Relaxed structures from a DFT study of an O vacancy near the interface of amorphous Al2O3 on amorphous SiO2

They can include metastable forms and reference structures, such as a clean host or a free molecule. Learned potentials proposed many of the starting structures, and made any amorphous part.

A reaction's end (Al52HO147Si35, charge +1), relaxed in r2SCAN:
235
Lattice="11 0 0 0 11 0 0 0 24.3453" pbc="T T T"
Al 2.39 8.385 0.035
Al 5.356 0.993 0.127
Al 2.505 2.901 0.141
O 2.878 6.33 0.193
Si 7.133 7.41 0.235
O 1.053 1.942 0.368
Si 8.91 5.148 0.409
O 4.194 8.691 0.354
O 4.08 2.155 0.513
Al 6.009 4.807 0.578
O 2.375 10.277 0.593
Al 0.874 0.203 0.744
Al 10.527 2.804 0.839
O 7.662 4.343 1.143
O 9.456 1.528 1.176
O 6.075 6.538 1.171
Al 9.859 7.752 1.215
O 8.099 8.302 1.237
Al 3.833 10.005 1.595
O 5.14 0.181 1.736
O 9.554 6.031 1.652
O 1.866 7.978 1.69
O 2.641 3.701 1.773
Al 2.389 6.297 1.925
O 5.445 4.107 2.078
Al 4.178 2.947 2.178
O 10.928 3.542 2.397
O 0.622 10.854 2.499
Al 8.513 1.263 2.557
O 10.521 8.52 2.589
Al 7.423 9.09 2.809
O 7.5 10.833 2.776
Al 5.445 6.769 2.902
Al 1.261 9.18 2.856
Al 7.14 4.104 2.993
Al 10.327 5.14 2.998
O 1.208 5.533 2.985
O 5.819 8.454 2.966
O 7.093 2.267 3.105
Al 5.935 0.854 3.25
Al 1.522 3.673 3.204
O 3.7 6.427 3.17
O 3.071 9.858 3.172
O 4.422 1.983 3.631
O 8.765 4.37 3.705
Al 0.321 0.861 3.909
O 1.654 1.987 3.913
O 6.374 5.611 3.931
O 9.605 1.354 3.963
O 8.403 8.403 4.082
O 10.165 6.27 4.33
Al 10.2 7.996 4.318
O 2.776 4.055 4.444
O 0.972 8.559 4.509
Al 3.03 5.749 4.748
Al 3.872 10.281 4.668
O 5.556 10.828 4.681
Al 3.17 2.329 4.989
Al 9.409 2.396 5.382
O 10.867 3.358 5.388
Al 9.134 5.199 5.35
O 0.246 10.888 5.454
O 3.009 0.524 5.603
O 3.569 8.808 5.622
O 4.396 5.72 5.819
Al 6.217 5.945 5.75
Al 7.877 8.222 5.773
Al 1.882 8.336 5.948
O 8.002 6.4 6.014
O 8.384 3.66 6.083
O 1.983 6.595 6.103
O 7.973 10.041 6.115
Al 6.5 0.034 6.22
O 6.106 7.737 6.166
O 9.826 8.339 6.212
Al 9.69 10.44 6.431
Al 1.6 0.146 6.572
O 6.551 1.667 6.627
O 9.504 1.252 6.721
O 3.546 2.957 6.699
O 10.308 5.505 6.742
Al 4.735 8.533 6.896
Al 10.989 3.945 7.005
O 6.098 4.607 7.027
Al 7.104 3.174 7.148
Al 4.337 4.561 7.258
O 1.689 9.505 7.349
O 5.616 9.999 7.283
Al 9.818 6.952 7.604
O 1.282 1.458 7.685
O 1.557 4.237 7.675
Al 1.839 5.951 7.79
Al 2.519 2.802 8.234
O 10.131 10.497 8.176
Al 10.523 1.333 8.297
O 3.527 5.89 8.336
O 10.148 3.127 8.362
O 0.461 6.949 8.494
O 4.003 8.747 8.541
O 8.693 5.725 8.729
O 8.865 8.151 8.669
O 7.37 3.302 8.956
O 4.261 3.652 8.997
Al 2.434 9.385 9.001
Al 5.704 9.612 9.017
Al 8.982 4.071 9.29
Al 8.979 9.789 9.296
Al 7.739 7.022 9.401
O 7.324 10.35 9.406
O 6.216 7.91 9.641
O 5.057 0.122 9.738
Al 5.849 3.657 9.838
O 1.952 2.713 9.933
O 2.43 10.837 9.982
O 10.853 1.034 10.131
Al 3.723 5.305 10.114
O 1.76 5.417 10.194
Al 0.741 6.832 10.235
O 1.867 8.22 10.323
O 5.634 5.297 10.415
Al 6.663 0.652 10.548
Al 1.589 1.225 10.8
O 9.772 4.239 10.845
O 8.31 1.193 10.948
Si 9.662 0.305 11.092
O 5.939 2.421 11.12
O 7.826 6.745 11.14
O 3.982 6.856 11.119
Al 4.027 10.822 11.133
Al 5.826 6.966 11.216
H 10.349 8.504 11.227
Al 1.539 3.917 11.286
O 10.351 7.512 11.3
Si 2.926 7.975 11.633
O 3.331 4.137 11.694
O 3.692 9.307 11.896
O 5.8 10.928 11.973
O 3.088 0.978 12.078
O 0.935 2.331 12.173
Si 8.964 7.051 12.247
O 7.586 4.028 12.253
Si 9.183 4.25 12.35
O 10.246 0.476 12.612
Si 6.439 2.985 12.619
O 0.882 4.948 12.58
O 1.948 7.359 12.744
O 6.037 7.762 12.776
O 9.343 5.725 13.026
O 8.57 8.279 13.177
Si 10.762 1.896 13.251
O 9.702 3.09 13.301
Si 3.703 4.027 13.294
O 5.309 3.881 13.352
Si 6.083 0.276 13.53
O 6.867 1.711 13.523
Si 1.617 5.966 13.571
Si 3.226 1.112 13.717
Si 7.041 8.436 13.836
O 3.091 2.699 14.01
O 3.057 5.319 14.036
O 6.877 10.033 14.146
O 4.648 0.532 14.214
O 2.119 0.201 14.441
O 0.084 1.653 14.801
O 0.645 6.403 14.756
O 7.025 7.713 15.266
Si 1.031 0.602 15.583
O 0.242 10.331 16.132
Si 10.969 6.507 16.211
O 9.789 5.415 16.433
O 10.317 7.974 16.431
O 1.784 1.326 16.783
Si 6.857 7.826 16.875
O 5.389 7.265 17.241
O 1.143 6.272 17.277
Si 10.674 9.317 17.26
O 7.08 9.403 17.308
O 8.146 1.173 17.602
O 7.798 6.711 17.564
O 1.693 3.736 17.658
Si 8.84 5.499 17.76
O 3.192 8.296 17.909
O 8.19 3.998 17.953
O 9.435 9.965 18.042
Si 1.847 2.209 18.115
Si 7.954 10.578 18.083
Si 1.859 5.223 18.258
O 3.418 5.664 18.275
Si 4.208 7.09 18.297
O 0.703 8.958 18.433
Si 8.003 2.505 18.594
O 3.285 1.98 18.826
O 9.761 6.045 18.982
Si 2.197 8.972 18.983
O 0.729 1.696 19.193
O 6.515 2.275 19.227
O 2.622 10.49 19.224
O 7.279 10.755 19.557
O 1.117 5.211 19.706
O 4.715 7.255 19.843
Si 3.321 0.764 19.901
O 9.048 2.411 19.854
O 4.824 0.391 20.219
Si 6.326 0.941 20.154
Si 10.675 5.715 20.282
O 2.33 8.098 20.34
Si 0.788 1.373 20.801
O 9.721 4.685 21.074
Si 3.66 7.509 21.058
O 2.374 1.194 21.169
Si 9.582 3.114 21.23
O 10.952 0.087 21.283
O -0.001 6.815 21.383
O 0.08 2.593 21.582
O 6.623 1.333 21.664
O 3.37 6.181 21.916
O 4.296 8.619 22.045
O 9.91 8.946 22.132
O 8.574 2.813 22.453
Si 10.094 10.488 22.539
Si 0.017 7.853 22.604
O 8.659 0.197 22.735
Si 7.714 1.495 22.828
O 1.524 8.351 22.912
O 2.49 4.055 23.247
Si 3.431 5.351 23.296
Si 5.053 9.141 23.34
O 5.117 10.714 23.368
O 6.47 8.361 23.499
O 4.962 4.898 23.602
O 8.01 6.222 23.875
O 10.826 10.495 23.964
O 10.507 7.33 24.05
O 6.886 1.722 24.195
O 10.021 4.171 24.217

A reaction's end (Al52HO147Si35, charge +1), relaxed in r2SCAN:
235
Lattice="11 0 0 0 11 0 0 0 24.3453" pbc="T T T"
Al 2.397 8.383 0.031
Al 5.364 0.993 0.128
Al 2.515 2.905 0.134
O 2.885 6.333 0.184
Si 7.139 7.407 0.239
O 1.065 1.946 0.376
Si 8.916 5.143 0.406
O 4.201 8.687 0.352
O 4.086 2.155 0.513
Al 6.018 4.806 0.577
O 2.385 10.276 0.595
Al 0.888 0.205 0.747
Al 10.534 2.8 0.842
O 7.67 4.339 1.143
O 9.464 1.526 1.184
O 6.082 6.535 1.175
Al 9.866 7.752 1.211
O 8.105 8.297 1.244
O 9.562 6.029 1.645
Al 3.843 10 1.594
O 5.147 0.18 1.739
O 1.87 7.975 1.686
O 2.653 3.716 1.763
Al 2.397 6.294 1.92
O 5.455 4.105 2.078
Al 4.185 2.948 2.175
O 10.932 3.541 2.401
O 0.629 10.85 2.501
Al 8.517 1.256 2.561
O 10.524 8.518 2.589
Al 7.425 9.085 2.814
O 7.503 10.828 2.783
Al 5.447 6.765 2.905
Al 1.268 9.176 2.856
Al 7.146 4.098 2.991
Al 10.332 5.143 2.993
O 1.208 5.536 2.977
O 5.82 8.451 2.967
O 7.099 2.262 3.109
Al 1.532 3.677 3.189
O 3.702 6.425 3.171
O 3.079 9.852 3.172
Al 5.938 0.851 3.255
O 4.43 1.986 3.631
O 8.772 4.367 3.7
Al 0.33 0.866 3.906
O 1.668 1.986 3.891
O 6.382 5.607 3.934
O 9.605 1.337 3.971
O 8.402 8.406 4.094
O 10.159 6.266 4.329
Al 10.205 7.993 4.315
O 2.776 4.059 4.437
O 0.979 8.55 4.507
Al 3.874 10.274 4.669
O 5.561 10.825 4.692
Al 3.024 5.753 4.755
Al 3.17 2.333 4.981
Al 9.121 5.186 5.34
Al 9.412 2.364 5.399
O 10.886 3.288 5.418
O 0.261 10.888 5.453
O 3.017 0.528 5.597
O 3.56 8.809 5.63
O 4.395 5.718 5.821
Al 6.213 5.938 5.751
Al 7.877 8.214 5.785
O 8.008 6.394 6.031
Al 1.871 8.327 5.962
O 8.376 3.634 6.071
O 1.985 6.587 6.117
O 6.102 7.73 6.148
Al 6.499 0.02 6.236
O 9.846 8.351 6.199
O 7.98 10.028 6.159
Al 9.717 10.401 6.42
Al 1.617 0.15 6.568
O 9.508 1.21 6.733
O 6.558 1.646 6.666
O 3.529 2.956 6.688
O 10.298 5.469 6.721
Al 4.732 8.518 6.894
Al 10.99 3.924 7.014
O 6.091 4.598 7.027
Al 7.101 3.169 7.156
Al 4.324 4.555 7.256
O 1.671 9.515 7.35
O 5.631 9.973 7.301
Al 9.803 6.906 7.591
O 1.277 1.441 7.702
O 1.548 4.232 7.69
Al 1.826 5.951 7.826
Al 2.523 2.806 8.248
O 10.104 10.477 8.218
Al 10.52 1.325 8.286
O 3.526 5.874 8.343
O 10.133 3.103 8.372
O 0.443 6.97 8.45
O 3.977 8.749 8.528
O 8.75 8.111 8.554
O 8.706 5.692 8.737
O 7.353 3.3 8.964
O 4.232 3.611 8.981
Al 2.409 9.385 9.006
Al 5.656 9.572 9.034
Al 8.857 9.727 9.133
Al 8.976 4.048 9.324
Al 7.702 6.965 9.396
O 7.288 10.321 9.47
O 6.183 7.883 9.617
O 5.016 0.102 9.731
Al 5.815 3.652 9.827
O 1.9 2.721 9.939
O 2.403 10.847 9.989
Al 3.687 5.326 10.13
O 10.83 1 10.151
O 1.711 5.457 10.181
Al 0.648 6.891 10.228
O 1.869 8.217 10.295
O 5.593 5.281 10.405
Al 6.582 0.665 10.542
Al 1.604 1.239 10.832
H 9.497 10.012 10.805
O 8.254 1.219 10.852
O 9.765 4.143 10.881
O 5.904 2.413 11.11
O 7.756 6.718 11.129
O 3.973 6.858 11.127
O 10.264 7.394 11.124
Al 3.994 10.808 11.14
Si 9.634 0.523 11.158
Al 5.828 6.951 11.232
Al 1.48 3.957 11.267
Si 2.894 7.968 11.619
O 3.286 4.146 11.678
O 3.654 9.304 11.902
O 5.765 10.927 11.969
O 3.072 0.984 12.084
Si 9.029 7.087 12.117
O 0.897 2.326 12.19
O 7.574 4.003 12.245
Si 9.164 4.294 12.383
Si 6.412 2.986 12.611
O 0.856 4.922 12.61
O 10.123 0.587 12.678
O 1.917 7.354 12.728
O 6.006 7.771 12.782
O 9.283 5.773 13.01
O 8.56 8.309 13.063
Si 10.749 1.98 13.322
O 5.275 3.878 13.33
Si 3.667 4.04 13.279
O 9.697 3.171 13.387
Si 6.069 0.265 13.529
O 6.853 1.702 13.498
Si 1.587 5.975 13.563
Si 3.215 1.123 13.726
Si 7.074 8.428 13.79
O 3.067 2.709 14.005
O 3.034 5.33 14.028
O 6.88 10.03 14.121
O 4.637 0.539 14.217
O 2.106 0.216 14.451
O 0.625 6.421 14.753
O 0.088 1.68 14.852
O 7.087 7.724 15.239
Si 1.04 0.615 15.614
Si 10.957 6.522 16.207
O 0.252 10.343 16.159
O 9.786 5.423 16.437
O 10.305 7.988 16.445
O 1.803 1.335 16.808
Si 6.879 7.842 16.841
O 5.395 7.31 17.202
O 1.141 6.291 17.265
Si 10.677 9.322 17.279
O 7.106 9.417 17.285
O 8.152 1.184 17.607
O 7.788 6.716 17.562
O 1.726 3.759 17.654
Si 8.834 5.509 17.76
O 3.213 8.349 17.916
O 8.186 4.008 17.962
Si 1.867 2.237 18.129
O 9.449 9.983 18.068
Si 7.963 10.587 18.081
Si 1.872 5.253 18.243
O 3.427 5.709 18.251
Si 4.226 7.13 18.274
O 0.709 8.948 18.445
Si 8.004 2.514 18.6
O 3.301 1.997 18.843
O 9.757 6.057 18.982
Si 2.203 8.991 18.995
O 0.742 1.749 19.213
O 6.516 2.276 19.236
O 2.589 10.517 19.257
O 7.275 10.754 19.55
O 1.13 5.238 19.692
O 4.738 7.27 19.825
Si 3.322 0.782 19.919
O 9.049 2.421 19.86
O 4.822 0.384 20.221
Si 6.325 0.938 20.154
Si 10.686 5.732 20.271
O 2.351 8.102 20.341
Si 0.797 1.392 20.815
Si 3.686 7.51 21.045
O 9.75 4.694 21.072
O 2.386 1.234 21.189
Si 9.575 3.128 21.236
O 10.989 0.078 21.272
O 0.002 6.837 21.37
O 0.056 2.578 21.62
O 6.62 1.319 21.667
O 3.394 6.182 21.905
O 4.317 8.616 22.041
O 9.911 8.963 22.137
O 8.535 2.86 22.442
Si 10.117 10.506 22.53
Si 0.019 7.866 22.599
O 8.698 0.247 22.718
Si 7.716 1.516 22.821
O 1.527 8.358 22.912
O 2.501 4.059 23.237
Si 3.442 5.354 23.288
Si 5.062 9.139 23.34
O 5.119 10.712 23.373
O 6.481 8.364 23.506
O 4.97 4.897 23.602
O 8.013 6.217 23.876
O 10.507 7.334 24.043
O 10.841 10.508 23.959
O 6.893 1.722 24.196
O 10.027 4.165 24.216

A reaction's end (Al52HO147Si35, charge +1), relaxed in r2SCAN:
235
Lattice="11 0 0 0 11 0 0 0 24.3453" pbc="T T T"
Al 2.402 8.383 0.028
Al 5.371 0.984 0.129
Al 2.516 2.895 0.134
O 2.889 6.327 0.183
Si 7.144 7.396 0.233
O 4.208 8.68 0.349
O 1.064 1.938 0.375
Si 8.918 5.132 0.405
O 4.086 2.138 0.51
Al 6.019 4.794 0.577
O 2.396 10.274 0.597
Al 0.896 0.198 0.752
Al 10.532 2.788 0.847
O 7.671 4.33 1.144
O 9.46 1.517 1.195
O 6.087 6.526 1.172
Al 9.872 7.744 1.209
O 8.111 8.293 1.233
O 9.566 6.022 1.641
Al 3.854 9.989 1.597
O 5.155 0.175 1.745
O 1.885 7.977 1.686
O 2.658 3.695 1.766
Al 2.402 6.295 1.918
O 5.456 4.086 2.075
Al 4.189 2.927 2.174
O 10.933 3.532 2.404
O 0.634 10.844 2.506
Al 8.52 1.251 2.577
O 10.541 8.503 2.588
Al 7.435 9.075 2.806
O 7.506 10.819 2.798
Al 5.452 6.764 2.901
Al 1.275 9.171 2.859
Al 7.147 4.091 2.991
Al 10.334 5.135 2.99
O 1.212 5.528 2.961
O 5.824 8.452 2.955
O 7.098 2.254 3.121
Al 1.535 3.671 3.187
O 3.706 6.425 3.172
O 3.087 9.85 3.176
Al 5.944 0.84 3.268
O 4.427 1.97 3.638
O 8.771 4.372 3.696
Al 0.328 0.858 3.914
O 1.664 1.983 3.9
O 6.378 5.599 3.925
O 9.608 1.337 3.983
O 8.416 8.366 4.065
O 10.182 6.249 4.336
Al 10.22 7.976 4.314
O 2.773 4.058 4.44
O 0.993 8.548 4.514
Al 3.87 10.292 4.671
O 5.561 10.825 4.724
Al 3.033 5.75 4.756
Al 3.166 2.335 4.987
Al 9.131 5.172 5.344
Al 9.421 2.343 5.427
O 10.883 3.286 5.432
O 0.252 10.882 5.46
O 3.011 0.533 5.607
Al 6.22 5.929 5.739
O 3.586 8.838 5.655
O 4.403 5.711 5.82
Al 7.892 8.203 5.756
O 8.007 6.381 6.019
Al 1.895 8.335 5.965
O 8.371 3.617 6.067
O 2.005 6.596 6.12
O 6.11 7.731 6.105
O 8 10.027 6.074
Al 6.533 0.005 6.247
O 9.839 8.328 6.202
Al 9.709 10.381 6.455
Al 1.602 0.157 6.571
O 6.559 1.62 6.724
O 3.54 2.958 6.692
O 10.302 5.471 6.729
O 9.5 1.196 6.762
Al 4.782 8.537 6.892
Al 10.996 3.927 7.025
O 6.099 4.591 7.023
Al 7.103 3.16 7.165
Al 4.336 4.555 7.259
O 1.682 9.52 7.352
O 5.786 9.92 7.386
Al 9.82 6.917 7.595
O 1.282 1.455 7.697
O 1.561 4.241 7.685
Al 1.844 5.956 7.827
Al 2.522 2.809 8.242
O 10.138 10.446 8.213
Al 10.524 1.316 8.31
O 3.544 5.879 8.348
O 10.136 3.108 8.372
O 0.461 6.973 8.453
O 3.987 8.787 8.52
O 8.822 8.123 8.624
O 8.698 5.682 8.719
O 7.349 3.302 8.973
O 4.248 3.617 8.989
Al 2.412 9.409 9.003
Al 5.627 9.495 9.087
Al 8.978 4.042 9.323
Al 7.724 6.964 9.376
Al 9.22 9.62 9.453
O 6.145 7.786 9.574
O 5.145 0.113 9.734
Al 5.823 3.652 9.836
O 1.932 2.745 9.939
O 7.336 9.98 9.883
O 2.469 10.892 9.957
O 10.872 1.05 10.13
Al 3.69 5.311 10.134
O 1.729 5.461 10.177
Al 0.667 6.889 10.23
O 1.879 8.234 10.288
O 5.597 5.257 10.45
Al 6.602 0.76 10.647
H 7.304 9.485 10.723
O 8.286 1.226 10.764
Al 1.589 1.262 10.814
O 9.75 4.191 10.88
Si 9.643 0.353 11.055
O 3.977 6.848 11.127
O 7.774 6.763 11.119
O 10.283 7.42 11.122
Al 4.015 10.857 11.111
O 5.908 2.447 11.159
Al 5.832 6.91 11.232
Al 1.485 3.962 11.276
Si 2.92 7.984 11.6
O 3.289 4.152 11.697
O 3.724 9.311 11.808
O 5.766 10.968 12.012
O 3.08 0.99 12.086
Si 9.047 7.112 12.119
O 0.904 2.348 12.184
O 7.569 4.048 12.287
Si 9.167 4.317 12.387
O 10.104 0.58 12.599
O 0.861 4.977 12.586
Si 6.412 3.034 12.663
O 1.954 7.403 12.737
O 6.021 7.818 12.739
O 9.291 5.801 13.014
O 8.559 8.339 13.054
Si 10.713 1.95 13.261
Si 3.654 4.056 13.3
O 9.701 3.181 13.368
O 5.266 3.914 13.374
O 6.848 1.736 13.536
Si 6.062 0.299 13.578
Si 1.591 6.015 13.555
Si 3.204 1.134 13.731
Si 7.074 8.449 13.786
O 3.058 2.719 14.015
O 3.022 5.35 14.039
O 6.875 10.048 14.139
O 4.626 0.564 14.251
O 2.1 0.214 14.442
O 0.62 6.462 14.737
O 0.044 1.639 14.796
O 7.066 7.721 15.219
Si 1.004 0.608 15.582
O 0.242 10.325 16.14
Si 10.955 6.527 16.196
O 9.793 5.417 16.42
O 10.287 7.982 16.45
O 1.747 1.347 16.779
Si 6.876 7.837 16.828
O 1.145 6.293 17.246
O 5.394 7.309 17.198
Si 10.672 9.318 17.274
O 7.113 9.412 17.265
O 7.787 6.707 17.534
O 8.15 1.181 17.592
O 1.713 3.761 17.647
Si 8.838 5.504 17.742
O 8.189 4.003 17.944
O 3.214 8.348 17.913
Si 1.844 2.233 18.107
O 9.449 9.984 18.067
Si 7.962 10.584 18.068
Si 1.868 5.255 18.231
O 3.425 5.706 18.242
Si 4.225 7.128 18.271
O 0.709 8.945 18.436
Si 8.005 2.511 18.586
O 3.287 1.981 18.799
O 9.754 6.06 18.965
Si 2.2 8.986 18.993
O 0.732 1.745 19.204
O 6.519 2.276 19.224
O 2.583 10.511 19.261
O 7.264 10.749 19.531
O 1.125 5.247 19.681
O 9.049 2.419 19.846
O 4.737 7.264 19.821
Si 3.316 0.786 19.897
Si 6.323 0.936 20.14
O 4.817 0.396 20.204
Si 10.68 5.738 20.259
O 2.349 8.092 20.336
Si 0.798 1.401 20.808
Si 3.685 7.504 21.043
O 9.741 4.698 21.055
O 2.39 1.256 21.169
Si 9.57 3.132 21.222
O 0.006 0.084 21.285
O 10.994 6.84 21.362
O 0.052 2.587 21.607
O 6.628 1.303 21.654
O 3.397 6.176 21.904
O 4.315 8.613 22.038
O 9.917 8.969 22.135
O 8.528 2.865 22.426
Si 10.126 10.509 22.537
Si 0.02 7.865 22.595
O 8.711 0.257 22.722
Si 7.717 1.517 22.811
O 1.53 8.353 22.909
O 2.503 4.052 23.24
Si 3.445 5.347 23.288
Si 5.068 9.13 23.336
O 5.135 10.701 23.375
O 6.483 8.347 23.496
O 4.973 4.89 23.6
O 8.017 6.206 23.872
O 10.51 7.33 24.038
O 10.846 10.498 23.969
O 6.891 1.726 24.184
O 10.026 4.15 24.217

A reaction's end (Al52HO147Si35, charge +1), relaxed in HSE06:
235
Lattice="11 0 0 0 11 0 0 0 24.3453" pbc="T T T"
Al 2.382 8.391 0.043
Al 5.367 0.999 0.123
Al 2.512 2.903 0.145
O 2.883 6.333 0.204
Si 7.129 7.41 0.262
O 1.057 1.95 0.382
Si 8.9 5.145 0.422
O 4.182 8.706 0.357
O 4.088 2.156 0.516
Al 6.008 4.817 0.595
O 2.356 10.279 0.605
Al 0.859 0.213 0.757
Al 10.527 2.802 0.856
O 9.478 1.516 1.211
O 7.655 4.347 1.161
O 6.07 6.541 1.194
Al 9.858 7.749 1.22
O 8.099 8.294 1.262
Al 3.821 10.025 1.588
O 5.141 0.189 1.737
O 9.562 6.027 1.651
O 1.869 7.98 1.699
O 2.65 3.697 1.775
Al 2.397 6.304 1.935
O 5.448 4.102 2.089
Al 4.183 2.942 2.181
O 10.931 3.545 2.409
O 0.622 10.856 2.514
Al 8.514 1.255 2.576
O 10.526 8.516 2.593
Al 7.425 9.087 2.829
O 7.495 10.83 2.789
Al 5.446 6.765 2.925
Al 1.264 9.184 2.862
Al 7.138 4.1 3.001
Al 10.33 5.141 2.999
O 1.209 5.533 2.977
O 5.832 8.442 2.994
O 7.096 2.261 3.112
Al 1.532 3.682 3.197
O 3.7 6.429 3.186
O 3.078 9.867 3.172
Al 5.934 0.853 3.256
O 4.422 1.981 3.635
O 8.766 4.369 3.706
Al 0.325 0.872 3.917
O 1.656 1.997 3.913
O 6.375 5.601 3.944
O 9.601 1.339 3.985
O 8.413 8.423 4.105
O 10.157 6.268 4.329
Al 10.206 7.994 4.321
O 2.778 4.063 4.441
O 0.977 8.558 4.513
Al 3.872 10.29 4.669
O 5.559 10.835 4.698
Al 3.032 5.752 4.766
Al 3.164 2.339 4.986
Al 9.124 5.19 5.344
Al 9.409 2.38 5.4
O 10.869 3.321 5.414
O 0.26 10.89 5.461
O 3.013 0.536 5.601
O 3.564 8.824 5.629
O 4.398 5.723 5.831
Al 6.215 5.941 5.759
Al 7.886 8.215 5.792
O 8.004 6.396 6.024
Al 1.878 8.336 5.962
O 8.376 3.643 6.079
O 1.994 6.598 6.121
Al 6.502 0.025 6.239
O 6.109 7.734 6.16
O 9.842 8.35 6.206
O 7.982 10.031 6.169
Al 9.715 10.418 6.42
Al 1.615 0.155 6.573
O 9.515 1.224 6.728
O 6.572 1.649 6.667
O 3.524 2.964 6.693
O 10.296 5.484 6.726
Al 4.739 8.532 6.888
Al 10.978 3.936 7.016
O 6.087 4.596 7.023
Al 7.099 3.173 7.157
Al 4.325 4.557 7.263
O 5.636 9.981 7.306
O 1.682 9.521 7.353
Al 9.81 6.917 7.6
O 1.276 1.449 7.701
O 1.538 4.237 7.688
Al 1.825 5.953 7.826
Al 2.516 2.818 8.246
O 10.096 10.494 8.213
Al 10.521 1.337 8.28
O 3.519 5.867 8.344
O 10.127 3.111 8.372
O 0.448 6.968 8.459
O 3.986 8.748 8.522
O 8.763 8.12 8.565
O 8.709 5.707 8.737
O 7.351 3.314 8.961
O 4.237 3.615 8.983
Al 2.421 9.384 9.007
Al 5.66 9.567 9.036
Al 8.853 9.74 9.123
Al 8.97 4.06 9.318
Al 7.715 6.977 9.404
O 7.286 10.315 9.476
O 6.191 7.881 9.618
O 5.02 0.091 9.739
Al 5.817 3.654 9.831
O 1.91 2.721 9.938
O 2.407 10.844 9.988
O 10.834 1.002 10.14
Al 3.69 5.324 10.127
O 1.716 5.454 10.187
Al 0.654 6.887 10.237
O 1.876 8.214 10.293
O 5.593 5.281 10.406
Al 6.582 0.656 10.549
Al 1.608 1.238 10.824
O 8.257 1.205 10.839
H 9.51 10.007 10.797
O 9.743 4.148 10.878
Si 9.64 0.521 11.142
O 5.917 2.41 11.109
O 7.761 6.719 11.131
O 3.978 6.857 11.119
O 10.269 7.389 11.134
Al 3.992 10.802 11.141
Al 5.832 6.947 11.226
Al 1.498 3.954 11.271
Si 2.899 7.961 11.613
O 3.296 4.144 11.679
O 3.655 9.297 11.896
O 5.759 10.928 11.973
O 3.071 0.976 12.082
Si 9.032 7.082 12.121
O 0.9 2.322 12.178
O 7.571 3.998 12.265
Si 9.158 4.29 12.381
Si 6.413 2.976 12.616
O 0.871 4.913 12.611
O 10.129 0.585 12.659
O 1.926 7.343 12.72
O 6.005 7.763 12.773
O 9.286 5.766 13.008
O 8.554 8.294 13.072
Si 10.752 1.974 13.306
O 5.276 3.863 13.334
Si 3.672 4.033 13.279
O 9.703 3.165 13.373
Si 6.064 0.258 13.531
O 6.848 1.692 13.5
Si 1.6 5.967 13.561
Si 3.216 1.116 13.722
Si 7.065 8.417 13.786
O 3.07 2.701 13.996
O 3.045 5.323 14.026
O 6.873 10.019 14.114
O 4.634 0.534 14.218
O 2.108 0.211 14.444
O 0.087 1.669 14.832
O 0.645 6.415 14.751
O 7.056 7.718 15.233
Si 1.039 0.612 15.6
O 0.256 10.342 16.15
Si 10.974 6.518 16.203
O 9.8 5.424 16.429
O 10.332 7.985 16.437
O 1.8 1.345 16.785
Si 6.872 7.832 16.836
O 5.399 7.295 17.224
O 1.153 6.281 17.261
Si 10.689 9.321 17.27
O 7.109 9.406 17.274
O 7.793 6.708 17.536
O 8.153 1.175 17.581
O 1.716 3.755 17.667
Si 8.837 5.503 17.742
O 8.189 4 17.926
O 3.218 8.327 17.924
O 9.451 9.975 18.045
Si 1.866 2.228 18.114
Si 7.966 10.579 18.058
Si 1.869 5.247 18.249
O 3.426 5.694 18.265
Si 4.228 7.112 18.29
O 0.722 8.961 18.438
Si 8.009 2.509 18.567
O 3.303 1.991 18.817
O 9.744 6.048 18.973
Si 2.213 8.986 18.995
O 0.751 1.716 19.191
O 6.526 2.274 19.208
O 2.611 10.508 19.243
O 7.276 10.753 19.522
O 1.116 5.249 19.69
O 9.057 2.426 19.822
O 4.734 7.251 19.839
Si 3.328 0.782 19.896
Si 6.332 0.938 20.125
O 4.829 0.395 20.197
Si 10.67 5.734 20.266
O 2.36 8.11 20.349
Si 0.805 1.39 20.795
O 9.734 4.691 21.058
Si 3.686 7.507 21.057
O 2.393 1.232 21.163
Si 9.58 3.123 21.201
O 10.992 0.095 21.284
O 10.98 6.832 21.373
O 6.629 1.31 21.638
O 0.07 2.596 21.568
O 3.392 6.186 21.925
O 4.324 8.61 22.05
O 9.921 8.969 22.124
O 8.557 2.83 22.411
Si 10.116 10.507 22.529
Si 0.005 7.86 22.602
O 8.69 0.228 22.712
Si 7.718 1.503 22.794
O 1.513 8.338 22.927
O 2.503 4.062 23.257
Si 3.439 5.358 23.307
Si 5.053 9.144 23.35
O 5.107 10.715 23.379
O 6.47 8.372 23.536
O 4.966 4.905 23.619
O 7.993 6.217 23.898
O 10.476 7.342 24.042
O 10.831 10.512 23.96
O 6.894 1.718 24.165
O 9.996 4.154 24.233
